Relaxed structures from a DFT study of the aqueous cleavage of the Si-C bond of Si(OH)3-CH2OH (a cluster model of a low-k film, as made or after a plasma) by F⁻; 3 further explicit waters

They can include metastable forms and fragments. Learned potentials proposed many of the starting structures.

The reactants' complex (1 C, 1 F, 12 H, 7 O and 1 Si atoms, charge -1, singlet), relaxed in B3LYP-D4 in a continuum of water:
22
pbc="F F F"
O 1.307 2.772 1.563
Si 0.608 1.408 0.951
O -0.438 2.011 -0.152
O -0.14 0.594 2.162
C 1.918 0.295 0.178
O 1.425 -0.966 -0.318
F -0.207 -1.865 1.497
O -1.962 0.276 -1.491
O 0.22 -0.894 -2.729
O -2.501 -1.745 0.304
H 1.904 2.673 2.319
H -1.032 1.373 -0.643
H -0.215 -0.398 2.012
H 2.729 0.121 0.912
H 2.382 0.819 -0.674
H 0.831 -1.387 0.363
H -2.214 -0.43 -0.846
H -1.253 -0.139 -2.037
H 0.72 -0.273 -3.281
H 0.708 -0.92 -1.863
H -3.156 -1.503 0.975
H -1.635 -1.821 0.798

The products' complex (1 C, 1 F, 12 H, 7 O and 1 Si atoms, charge -1, singlet), relaxed in B3LYP-D4 in a continuum of water:
22
pbc="F F F"
O -1.134 2.639 0.202
Si -1.215 1.331 -0.789
O -1.454 -0.061 -0.078
O 0.097 1.389 -1.78
C 1.378 -1.012 1.416
O 0.158 -0.504 1.942
F -2.485 1.725 -1.742
O -0.789 -2.331 -1.199
O 0.957 -0.997 -2.786
O 0.302 2.135 2.478
H -0.623 2.521 1.042
H -1.069 -1.47 -0.749
H 0.407 0.537 -2.181
H 1.256 -2.044 1.043
H 2.128 -1.02 2.221
H -0.491 -0.376 1.181
H -0.321 -2.832 -0.515
H 1.755 -0.383 0.591
H 0.352 -1.589 -2.265
H 0.707 -1.132 -3.713
H -0.199 2.33 3.285
H 0.284 1.142 2.395

An intermediate (1 C, 1 F, 12 H, 7 O and 1 Si atoms, charge -1, singlet), relaxed in B3LYP-D4 in a continuum of water:
22
pbc="F F F"
O -0.965 0.771 0.785
Si 0.413 1.551 -0.006
O 0.095 2.996 0.807
O -0.285 1.336 -1.538
C 1.618 0.256 0.701
O 1.051 -0.653 1.671
F 1.812 2.309 -0.795
O -1.988 -1.722 0.196
O 0.46 -3.086 0.625
O -1.806 -0.796 -2.445
H -1.669 1.37 1.07
H 0.71 3.704 0.57
H 0.282 1.672 -2.248
H 2.041 -0.336 -0.13
H 2.468 0.783 1.168
H 0.129 -0.351 1.79
H -1.203 -2.3 0.314
H -1.653 -0.821 0.432
H 0.939 -3.179 -0.212
H 0.775 -2.226 1.007
H -1.958 -1.258 -1.591
H -1.266 -0.02 -2.17

A reactant or product on its own (1 C, 6 H, 4 O and 1 Si atoms, singlet), relaxed in B3LYP-D4 in a continuum of water:
12
pbc="F F F"
O -1.852 -0.685 -0.573
C -0.728 0.12 -0.962
Si 0.519 0.175 0.426
O -0.168 1.027 1.649
O 1.89 0.963 -0.014
O 0.987 -1.332 0.895
H -2.47 -0.739 -1.317
H -1.045 1.15 -1.213
H -0.238 -0.293 -1.863
H 0.285 1.083 2.504
H 2.515 0.527 -0.614
H 0.305 -1.996 1.083

A reactant or product on its own (1 C, 4 H and 1 O atoms, singlet), relaxed in B3LYP-D4 in a continuum of water:
6
pbc="F F F"
C 0.026 0.132 0.341
O -0.464 0.034 -0.996
H -0.149 -0.799 0.907
H 1.104 0.367 0.363
H -0.522 0.949 0.833
H 0.005 -0.683 -1.448
